Relaxed structures: R-3m Sr2NI(10-11) on Fd-3m Si(100)

4 cells of Sr2NI(10-11) on 8 of Si(100), with [1-210] along [011]; the film is strained by −1.5% and −4.1% in the plane and +1.7% along its normal. The learned potential PET-MAD placed the film on the substrate, for up to three pairs of terminations. DFT then relaxed up to 6 Å on each side of the interface, with the rest of the substrate held and the rest of the film rigid, and the same atoms of each slab alone.

The interface (16 H, 24 I, 24 N, 136 Si and 48 Sr atoms), relaxed in r2SCAN+rVV10:
248
Lattice="-7.6806 0 0 -3.8403 -15.3612 0 0 0 60.48" pbc="T T F"
H -9.598 -13.702 7.223
H -5.758 -13.702 7.223
H -9.598 -9.861 7.223
H -5.758 -9.861 7.223
H -5.758 -6.021 7.223
H -1.918 -6.021 7.223
H -5.758 -2.181 7.223
H -1.918 -2.181 7.223
H -9.606 -11.671 8.372
H -5.766 -11.671 8.372
H -9.606 -7.83 8.372
H -5.766 -7.83 8.372
H -5.766 -3.99 8.372
H -1.926 -3.99 8.372
H -5.766 -0.15 8.372
H -1.926 -0.15 8.372
Si -9.601 -13.138 8.596
Si -5.761 -13.138 8.596
Si -9.601 -9.298 8.596
Si -5.761 -9.298 8.596
Si -5.761 -5.457 8.596
Si -1.921 -5.457 8.596
Si -5.761 -1.617 8.596
Si -1.921 -1.617 8.596
Si -7.682 -13.466 9.887
Si -3.842 -13.466 9.887
Si -7.682 -9.625 9.887
Si -3.842 -9.625 9.887
Si -7.682 -5.785 9.887
Si -3.842 -5.785 9.887
Si -7.682 -1.945 9.887
Si -3.842 -1.945 9.887
Si -7.68 -11.543 11.244
Si -3.84 -11.543 11.244
Si -7.68 -7.703 11.244
Si -3.84 -7.703 11.244
Si -7.68 -3.863 11.244
Si -3.84 -3.863 11.244
Si -7.68 -0.022 11.244
Si -3.84 -0.022 11.244
Si -9.601 -15.359 12.6
Si -5.761 -15.359 12.6
Si -9.601 -11.519 12.6
Si -5.761 -11.519 12.6
Si -5.761 -7.679 12.6
Si -1.921 -7.679 12.6
Si -5.761 -3.838 12.6
Si -1.921 -3.838 12.6
Si -9.601 -13.441 13.954
Si -5.76 -13.441 13.954
Si -9.601 -9.601 13.954
Si -5.76 -9.601 13.954
Si -5.76 -5.76 13.954
Si -1.92 -5.76 13.954
Si -5.76 -1.92 13.954
Si -1.92 -1.92 13.954
Si -7.681 -13.441 15.312
Si -3.84 -13.441 15.312
Si -7.681 -9.601 15.312
Si -3.84 -9.601 15.312
Si -7.681 -5.76 15.312
Si -3.84 -5.76 15.312
Si -7.681 -1.92 15.312
Si -3.84 -1.92 15.312
Si -7.681 -11.521 16.67
Si -3.84 -11.521 16.67
Si -7.681 -7.681 16.67
Si -3.84 -7.681 16.67
Si -7.681 -3.84 16.67
Si -3.84 -3.84 16.67
Si -3.84 0 16.67
Si 0 0 16.67
Si -9.601 -11.521 18.028
Si -5.76 -11.521 18.028
Si -5.76 -7.681 18.028
Si -1.92 -7.681 18.028
Si -5.76 -3.84 18.028
Si -1.92 -3.84 18.028
Si -5.76 0 18.028
Si -1.92 0 18.028
Si -9.601 -13.441 19.386
Si -5.76 -13.441 19.386
Si -9.601 -9.601 19.386
Si -5.76 -9.601 19.386
Si -5.76 -5.76 19.386
Si -1.92 -5.76 19.386
Si -5.76 -1.92 19.386
Si -1.92 -1.92 19.386
Si -7.681 -13.441 20.743
Si -3.84 -13.441 20.743
Si -7.681 -9.601 20.743
Si -3.84 -9.601 20.743
Si -7.681 -5.76 20.743
Si -3.84 -5.76 20.743
Si -7.681 -1.92 20.743
Si -3.84 -1.92 20.743
Si -7.681 -11.521 22.101
Si -3.84 -11.521 22.101
Si -7.681 -7.681 22.101
Si -3.84 -7.681 22.101
Si -7.681 -3.84 22.101
Si -3.84 -3.84 22.101
Si -3.84 0 22.101
Si 0 0 22.101
Si -9.601 -11.521 23.459
Si -5.76 -11.521 23.459
Si -5.76 -7.681 23.459
Si -1.92 -7.681 23.459
Si -5.76 -3.84 23.459
Si -1.92 -3.84 23.459
Si -5.76 0 23.459
Si -1.92 0 23.459
Si -9.601 -13.441 24.817
Si -5.76 -13.441 24.817
Si -9.601 -9.601 24.817
Si -5.76 -9.601 24.817
Si -5.76 -5.76 24.817
Si -1.92 -5.76 24.817
Si -5.76 -1.92 24.817
Si -1.92 -1.92 24.817
Si -3.847 -5.785 26.104
Si -3.849 -1.905 26.117
Si -3.858 -13.539 26.186
Si -7.66 -13.364 26.172
Si -3.856 -9.7 26.186
Si -7.649 -9.506 26.189
Si -7.677 -5.758 26.254
Si -7.688 -1.936 26.269
Si -7.69 -15.34 27.435
Si -3.842 -7.718 27.424
Si -3.934 -3.847 27.39
Si -7.57 -11.397 27.523
Si -3.875 -11.666 27.557
Si -7.594 -7.657 27.691
Si -7.671 -3.858 27.678
Si -0.086 -0.025 27.694
Si -9.547 -11.485 28.749
Si -1.988 -7.765 28.839
Si -2.088 -3.798 28.813
Si -5.698 -0.069 28.859
Si -5.957 -15.282 29.043
Si -5.568 -7.624 29.042
Si -5.656 -3.958 28.976
Si -5.756 -11.64 29.059
Si -8.824 -13.422 29.854
Si -2.728 -5.779 29.854
Si -4.773 -9.674 29.969
Si -2.926 -1.949 30.028
Si -2.425 -9.683 30.139
Si -5.271 -1.984 30.175
Si -6.484 -13.447 30.51
Si -5.053 -5.761 30.486
I -10.592 -13.11 31.784
I -8.633 -5.421 31.776
Sr -0.742 -0.616 32.41
Sr -6.828 -8.229 32.516
Sr -2.958 -8.069 32.723
Sr -4.617 -0.224 32.68
Sr -4.779 -3.377 33.389
N -2.772 -1.694 33.53
N -4.883 -9.301 33.749
N -6.557 -1.67 33.693
N -8.69 -9.303 33.822
Sr -6.751 -10.9 34.5
Sr -2.889 -10.894 34.461
Sr -0.877 -3.233 34.5
I -4.826 -13.64 35.04
I -6.654 -5.849 35.023
I -8.627 -13.534 35.235
I -2.932 -5.766 35.16
Sr -2.924 -0.965 36.034
Sr -8.645 -8.461 36.128
Sr -4.82 -8.489 36.118
Sr -6.61 -0.912 36.075
N -6.714 -10.008 37.013
N -2.889 -10 37.012
N -0.948 -2.362 36.956
N -4.767 -2.246 37.237
Sr -8.63 -11.465 37.932
Sr -4.79 -11.465 37.932
Sr -6.71 -3.784 37.932
Sr -2.869 -3.784 37.932
I -10.548 -14.101 38.729
I -6.708 -14.101 38.729
I -8.628 -6.42 38.729
I -4.788 -6.42 38.729
Sr -6.71 -9.056 39.527
Sr -2.869 -9.056 39.527
Sr -4.789 -1.375 39.527
Sr -0.949 -1.375 39.527
N -8.629 -10.514 40.474
N -4.789 -10.514 40.474
N -6.709 -2.833 40.474
N -2.869 -2.833 40.474
Sr -10.55 -11.971 41.418
Sr -6.71 -11.971 41.418
Sr -8.63 -4.29 41.418
Sr -4.79 -4.29 41.418
I -8.628 -14.607 42.216
I -4.788 -14.607 42.216
I -6.708 -6.926 42.216
I -2.868 -6.926 42.216
Sr -8.63 -9.562 43.014
Sr -4.789 -9.562 43.014
Sr -6.71 -1.881 43.014
Sr -2.869 -1.881 43.014
N -6.709 -11.019 43.96
N -2.869 -11.019 43.96
N -4.789 -3.339 43.96
N -0.949 -3.339 43.96
Sr -8.63 -12.476 44.905
Sr -4.79 -12.476 44.905
Sr -6.71 -4.796 44.905
Sr -2.869 -4.796 44.905
I -10.548 -15.113 45.702
I -6.708 -15.113 45.702
I -8.628 -7.432 45.702
I -4.788 -7.432 45.702
Sr -6.71 -10.068 46.5
Sr -2.869 -10.068 46.5
Sr -4.789 -2.387 46.5
Sr -0.949 -2.387 46.5
N -8.63 -11.523 47.383
N -4.789 -11.524 47.413
N -6.71 -3.843 47.383
N -2.869 -3.843 47.413
Sr -10.523 -13.024 48.292
Sr -6.734 -13.031 48.311
Sr -4.814 -5.351 48.311
Sr -8.603 -5.343 48.292
I -6.694 -8.021 49.295
I -2.882 -8.016 49.289
I -4.774 -0.34 49.295
I -0.961 -0.336 49.289
Sr -4.796 -10.694 49.921
Sr -2.876 -3.013 49.921
Sr -8.622 -10.616 50.111
Sr -6.702 -2.936 50.111
N -6.717 -12.276 50.698
N -10.548 -12.248 50.675
N -8.628 -4.567 50.675
N -4.797 -4.596 50.698
Sr -8.688 -13.453 51.745
Sr -4.732 -13.447 51.73
Sr -6.768 -5.772 51.745
Sr -2.812 -5.767 51.73
I -8.632 -8.229 53.113
I -6.712 -0.548 53.113

The strained slab of R-3m Sr2NI(10-11) alone (24 I, 24 N and 48 Sr atoms), relaxed in r2SCAN+rVV10:
96
Lattice="-7.6806 0 0 -3.8403 -15.3612 0 0 0 35.84" pbc="T T F"
I -10.565 -13.384 7
I -8.646 -5.705 6.994
Sr -6.793 -8.177 8.395
Sr -2.839 -8.156 8.388
Sr -4.871 -0.496 8.396
Sr -0.917 -0.479 8.388
N -8.663 -9.356 9.48
N -4.809 -9.321 9.451
N -6.74 -1.675 9.481
N -2.887 -1.641 9.453
Sr -2.903 -10.973 10.04
Sr -0.981 -3.292 10.047
Sr -6.732 -10.906 10.235
Sr -4.81 -3.226 10.235
I -8.642 -13.588 10.806
I -4.829 -13.583 10.803
I -6.722 -5.908 10.806
I -2.908 -5.902 10.805
Sr -8.682 -8.562 11.847
Sr -4.79 -8.555 11.827
Sr -6.76 -0.881 11.847
Sr -2.87 -0.873 11.827
N -6.735 -10.072 12.72
N -4.815 -2.391 12.72
N -2.896 -10.067 12.755
N -0.976 -2.388 12.752
Sr -8.655 -11.525 13.636
Sr -4.815 -11.525 13.636
Sr -6.735 -3.844 13.636
Sr -2.895 -3.844 13.636
I -10.573 -14.161 14.433
I -6.733 -14.161 14.433
I -8.653 -6.48 14.433
I -4.813 -6.48 14.433
Sr -6.735 -9.116 15.231
Sr -2.894 -9.116 15.231
Sr -4.815 -1.436 15.231
Sr -0.974 -1.436 15.231
N -8.654 -10.574 16.178
N -4.814 -10.574 16.178
N -6.734 -2.893 16.178
N -2.894 -2.893 16.178
Sr -10.575 -12.031 17.122
Sr -6.735 -12.031 17.122
Sr -8.655 -4.35 17.122
Sr -4.815 -4.35 17.122
I -8.653 -14.667 17.92
I -4.813 -14.667 17.92
I -6.733 -6.986 17.92
I -2.893 -6.986 17.92
Sr -8.655 -9.622 18.718
Sr -4.815 -9.622 18.718
Sr -6.735 -1.942 18.718
Sr -2.894 -1.942 18.718
N -6.734 -11.08 19.664
N -2.894 -11.08 19.664
N -4.814 -3.399 19.664
N -0.974 -3.399 19.664
Sr -8.655 -12.537 20.609
Sr -4.815 -12.537 20.609
Sr -6.735 -4.856 20.609
Sr -2.895 -4.856 20.609
I -10.573 -15.173 21.406
I -6.733 -15.173 21.406
I -8.653 -7.492 21.406
I -4.813 -7.492 21.406
Sr -6.735 -10.128 22.204
Sr -2.894 -10.128 22.204
Sr -4.814 -2.448 22.204
Sr -0.974 -2.448 22.204
N -8.655 -11.584 23.087
N -4.814 -11.584 23.117
N -6.735 -3.903 23.087
N -2.894 -3.904 23.117
Sr -10.548 -13.084 23.996
Sr -6.76 -13.091 24.015
Sr -8.628 -5.404 23.996
Sr -4.839 -5.411 24.015
I -6.719 -8.081 24.999
I -2.907 -8.076 24.993
I -4.799 -0.401 24.999
I -0.987 -0.396 24.993
Sr -4.821 -10.754 25.625
Sr -2.901 -3.073 25.625
Sr -8.647 -10.677 25.815
Sr -6.727 -2.996 25.815
N -10.573 -12.308 26.379
N -6.742 -12.337 26.402
N -4.822 -4.656 26.402
N -8.653 -4.627 26.379
Sr -8.713 -13.513 27.449
Sr -4.757 -13.507 27.434
Sr -6.793 -5.832 27.449
Sr -2.837 -5.827 27.434
I -8.657 -8.289 28.817
I -6.737 -0.609 28.817
